Relaxed surfaces of CsCaCo4P4 (P4/mmm)

Miller indices refer to the conventional cell with roughly a = 3.7 Å, c = 12.4 Å. A slab's termination, or an adsorbate's site, needn't be the most stable one. Unless it was free, the lattice is the bulk crystal's, which may come from another functional.

A (001) slab (2 Ca, 8 Co, 2 Cs and 8 P atoms), relaxed in PBEsol:
20
Lattice="5.1709 0 0 0 5.1709 0 0 0 28.9051" pbc="T T F"
Cs 0 0 8.43
P 2.585 0 10.557
P 0 2.585 10.557
Co 1.293 1.293 11.765
Co 3.878 1.293 11.765
Co 1.293 3.878 11.765
Co 3.878 3.878 11.765
P 0 0 12.938
P 2.585 2.585 12.945
Ca 2.585 0 14.453
Ca 0 2.585 14.453
P 0 0 15.96
P 2.585 2.585 15.967
Co 1.292 1.292 17.14
Co 3.879 1.292 17.14
Co 1.292 3.879 17.14
Co 3.879 3.879 17.14
P 2.585 0 18.348
P 0 2.585 18.348
Cs 2.585 2.585 20.476

A (101) slab (3 Ca, 12 Co, 3 Cs and 12 P atoms), relaxed in PBEsol:
30
Lattice="3.6564 0 0 0 13.0478 0 0 0 26.0587" pbc="T T F"
P 0 7.52 8.146
P 1.828 2.417 8.31
Co 1.828 8.467 8.622
Co 0 3.083 8.992
Cs 0 12.4 9.118
Ca 1.828 5.486 9.151
Co 0 8.133 10.289
Co 1.828 2.508 10.613
P 1.828 9.277 10.586
P 0 3.596 11.001
P 0 6.481 11.633
P 1.828 0.771 11.922
Co 1.828 7.592 12.015
Co 0 1.884 12.329
Ca 1.828 4.475 13.029
Cs 0 10.999 13.029
Co 0 7.065 13.73
Co 1.828 1.357 14.043
P 1.828 8.179 14.137
P 0 2.468 14.425
P 0 5.354 15.058
Co 1.828 6.441 15.446
P 1.828 12.721 15.473
Co 0 0.817 15.77
Ca 1.828 3.464 16.908
Cs 0 9.597 16.941
Co 0 5.866 17.067
Co 1.828 0.482 17.437
P 1.828 6.532 17.749
P 0 1.429 17.913

A (112) slab (5 Ca, 20 Co, 5 Cs and 20 P atoms), relaxed in PBEsol:
50
Lattice="5.1709 0 0 0 13.5505 0 0 0 27.7418" pbc="T T F"
P 0 8.212 8.153
P 0 2.667 8.444
Cs 2.585 10.769 8.404
Ca 2.585 4.042 8.82
Co 1.269 6.829 9.065
Co 3.902 6.829 9.065
Co 1.241 1.221 9.382
Co 3.93 1.221 9.382
P 0 5.246 9.678
P 0 13.099 9.897
P 2.585 7.457 10.592
P 2.585 1.549 10.96
Cs 0 9.722 11.325
Co 1.286 5.805 11.371
Co 3.885 5.805 11.371
Ca 0 2.903 11.487
Co 1.302 13.458 11.631
Co 3.869 13.458 11.631
P 2.585 4.263 12.097
P 2.585 11.824 12.302
P 0 6.426 13.012
P 0 0.437 13.266
Co 1.3 4.823 13.757
Co 3.871 4.823 13.757
Ca 2.585 1.842 13.871
Cs 2.585 8.617 13.871
Co 1.3 12.412 13.984
Co 3.871 12.412 13.984
P 0 3.247 14.476
P 0 10.808 14.73
P 2.585 5.411 15.44
P 2.585 12.972 15.645
Co 1.302 3.777 16.111
Co 3.869 3.777 16.111
Ca 0 0.781 16.255
Cs 0 7.513 16.417
Co 1.286 11.43 16.37
Co 3.885 11.43 16.37
P 2.585 2.136 16.782
P 2.585 9.778 17.15
P 0 4.136 17.845
P 0 11.989 18.064
Co 1.241 2.463 18.36
Co 3.93 2.463 18.36
Co 1.269 10.406 18.677
Co 3.902 10.406 18.677
Ca 2.585 13.193 18.922
P 0 1.017 19.298
Cs 2.585 6.466 19.338
P 0 9.023 19.588

A (203) slab (7 Ca, 28 Co, 7 Cs and 28 P atoms), relaxed in PBEsol with the first 27 atoms held:
70
Lattice="3.6564 0 0 0 27.3465 0 0 0 29.0584" pbc="T T F"
P 1.828 21.516 12.495
Ca 1.828 3.537 12.605
P 1.828 12.903 12.715
Co 1.828 0.332 13.198
Co 0 14.006 13.198
P 0 18.601 13.214
Cs 0 10.007 13.442
P 0 1.413 13.671
Co 0 6.008 13.687
Co 1.828 19.681 13.687
P 1.828 7.11 14.17
Ca 1.828 16.477 14.28
P 1.828 25.843 14.39
P 0 4.194 14.889
Co 1.828 13.272 14.872
Co 0 26.946 14.872
Cs 0 22.947 15.117
P 0 14.352 15.345
Co 1.828 5.274 15.362
Co 0 18.947 15.362
P 1.828 20.05 15.844
Ca 1.828 2.07 15.954
P 1.828 11.437 16.064
Co 0 12.539 16.547
Co 1.828 26.212 16.547
P 0 17.134 16.563
Cs 0 8.54 16.792
P 0 7.059 8.205
Co 1.828 7.976 8.769
Ca 1.828 5.112 9.22
P 1.828 14.981 9.306
Cs 0 11.867 9.75
P 0 20.075 9.851
Co 1.828 2.001 10.087
P 0 2.958 10.08
Co 0 15.574 10.054
Co 0 7.483 10.399
Co 1.828 20.944 10.447
Ca 1.828 17.932 10.569
P 1.828 8.583 10.807
P 1.828 0.093 11.031
Co 0 1.155 11.547
P 0 5.669 11.546
Cs 0 24.523 11.458
Co 1.828 14.803 11.6
Co 1.828 6.733 12.031
P 0 15.856 12.105
Co 0 20.402 12.056
Co 0 4.563 17.009
Co 1.828 18.19 17.021
P 0 27.269 17.044
P 1.828 5.62 17.543
P 1.828 24.356 17.748
Ca 1.828 15.058 17.948
P 0 2.687 18.088
Co 1.828 11.778 18.185
Co 0 25.462 18.182
Co 1.828 3.719 18.613
Co 0 17.406 18.599
P 0 12.837 18.713
Cs 0 21.143 18.836
P 1.828 18.002 19.335
P 1.828 9.939 19.465
Ca 1.828 0.588 19.659
Co 0 10.941 19.673
Co 1.828 24.925 19.793
Co 0 2.941 20.146
Cs 0 6.661 20.403
P 0 25.791 20.39
P 1.828 3.51 20.908

A (102) slab (4 Ca, 16 Co, 4 Cs and 16 P atoms), relaxed in PBEsol with the first 16 atoms held:
40
Lattice="3.6564 0 0 0 14.5036 0 0 0 28.6328" pbc="T T F"
Co 0 0.313 11.954
P 1.828 7.855 12.123
P 0 4.876 12.501
Co 1.828 5.894 13.096
Ca 1.828 2.643 13.314
Co 1.828 13.895 13.533
P 0 0.41 14.128
P 1.828 11.934 14.505
Co 0 4.972 14.674
Cs 0 8.973 14.893
Co 0 12.973 15.112
P 1.828 6.011 15.281
P 0 3.032 15.659
Co 1.828 4.05 16.253
Ca 1.828 0.799 16.472
Co 1.828 12.052 16.691
P 1.828 1.856 8.22
Cs 0 13.156 8.349
Co 0 8.782 8.593
P 1.828 9.754 8.902
Co 0 2.319 9.049
P 0 6.795 9.341
Ca 1.828 4.532 9.864
Co 1.828 7.781 9.982
Co 1.828 1.351 10.473
P 0 2.31 11.121
P 1.828 13.837 11.312
Co 0 6.815 11.534
Cs 0 10.88 11.666
P 0 13.06 17.281
P 1.828 10.087 17.692
Co 0 3.045 17.798
Co 0 11.133 18.224
Cs 0 6.976 18.331
P 1.828 4.039 18.434
P 0 1.086 19.042
Co 1.828 2.037 19.152
Ca 1.828 13.353 19.658
Co 1.828 10.463 19.788
P 0 11.304 20.454

A (103) slab (4 Ca, 16 Co, 4 Cs and 16 P atoms), relaxed in PBEsol:
40
Lattice="3.6564 0 0 0 16.6493 0 0 0 26.579" pbc="T T F"
Co 0 5.493 8.47
P 0 3.422 8.909
P 1.828 6.406 8.916
Cs 0 9.633 8.957
Co 1.828 14.681 9.011
Ca 1.828 1.211 9.288
P 1.828 12.58 9.342
P 0 15.601 9.29
Co 1.828 4.304 9.707
Co 0 13.435 10.154
Co 0 3.108 11.077
Co 1.828 12.153 11.477
P 0 1.017 11.63
P 1.828 4 11.842
Cs 0 7.044 11.837
Ca 1.828 15.361 11.889
P 1.828 10.026 11.974
P 0 13.02 12.256
Co 1.828 1.884 12.424
Co 0 10.922 12.798
Co 0 0.695 13.781
Co 1.828 9.734 14.155
P 0 15.247 14.323
P 1.828 1.592 14.605
Cs 0 4.574 14.742
P 1.828 7.618 14.737
Ca 1.828 12.906 14.69
P 0 10.601 14.949
Co 1.828 16.115 15.102
Co 0 8.51 15.502
Co 0 14.832 16.425
Co 1.828 7.314 16.872
P 1.828 15.687 17.237
Ca 1.828 10.407 17.291
P 0 12.666 17.289
Cs 0 1.985 17.622
Co 1.828 13.587 17.568
P 1.828 5.211 17.663
P 0 8.196 17.67
Co 0 6.125 18.109

A (102) slab (8 Ca, 32 Co, 8 Cs and 32 P atoms), relaxed in PBEsol:
80
Lattice="7.3128 0 0 0 14.5036 0 0 0 29.0104" pbc="T T F"
Ca 1.828 5.162 8.365
Co 1.828 1.995 8.89
Co 5.485 1.95 8.874
P 3.674 2.915 9.235
P 7.295 2.915 9.235
P 5.485 14.342 9.302
P 1.828 14.363 9.298
Cs 0 11.252 9.441
Cs 3.656 11.252 9.441
P 1.828 7.736 9.822
Co 3.661 6.792 9.859
Co 7.308 6.792 9.859
Co 0.002 0.751 10.045
Co 3.655 0.751 10.045
P 5.485 7.762 9.998
P 3.674 4.844 10.658
P 7.295 4.844 10.658
Co 1.828 5.812 11.262
Co 5.485 5.845 11.261
Co 1.828 14.053 11.476
Co 5.485 14.057 11.479
Ca 1.828 2.762 11.599
Ca 5.485 2.758 11.591
P 0.002 0.492 12.168
P 3.655 0.492 12.168
P 1.828 11.991 12.288
P 5.485 11.996 12.288
Cs 0.009 8.995 12.775
Cs 3.647 8.995 12.775
Co 0.001 4.958 12.866
Co 3.656 4.958 12.866
Co 0.001 12.988 12.955
Co 3.655 12.988 12.955
P 1.828 5.989 13.431
P 5.485 5.989 13.431
P 3.657 3.07 13.899
P 7.312 3.07 13.899
Ca 1.828 0.797 14.508
Ca 5.485 0.801 14.502
Co 1.828 4.077 14.507
Co 5.485 4.077 14.505
Co 1.828 12.025 14.505
Co 5.485 12.025 14.503
P 0.001 13.032 15.111
P 3.656 13.032 15.111
P 1.828 10.113 15.579
P 5.485 10.113 15.58
Co 3.658 3.114 16.055
Co 7.311 3.114 16.055
Co 3.657 11.145 16.144
Co 7.312 11.145 16.144
Cs 3.666 7.107 16.236
Cs 7.304 7.107 16.236
P 1.828 4.106 16.723
P 5.485 4.111 16.723
P 3.658 1.106 16.843
P 7.311 1.106 16.843
Ca 1.828 13.344 17.419
Ca 5.485 13.34 17.411
Co 1.828 2.045 17.531
Co 5.485 2.049 17.535
Co 1.828 10.257 17.749
Co 5.485 10.29 17.748
P 0.018 11.258 18.353
P 3.639 11.258 18.353
Co 3.658 0.848 18.965
Co 7.311 0.848 18.965
P 1.828 8.341 19.012
P 5.485 8.366 19.188
Co 0.004 9.31 19.152
Co 3.652 9.31 19.152
Cs 0 4.851 19.57
Cs 3.657 4.851 19.57
P 5.485 1.739 19.713
P 1.828 1.76 19.709
P 0.018 13.187 19.776
P 3.638 13.187 19.776
Co 5.485 14.107 20.12
Co 1.828 14.152 20.136
Ca 5.485 10.94 20.646
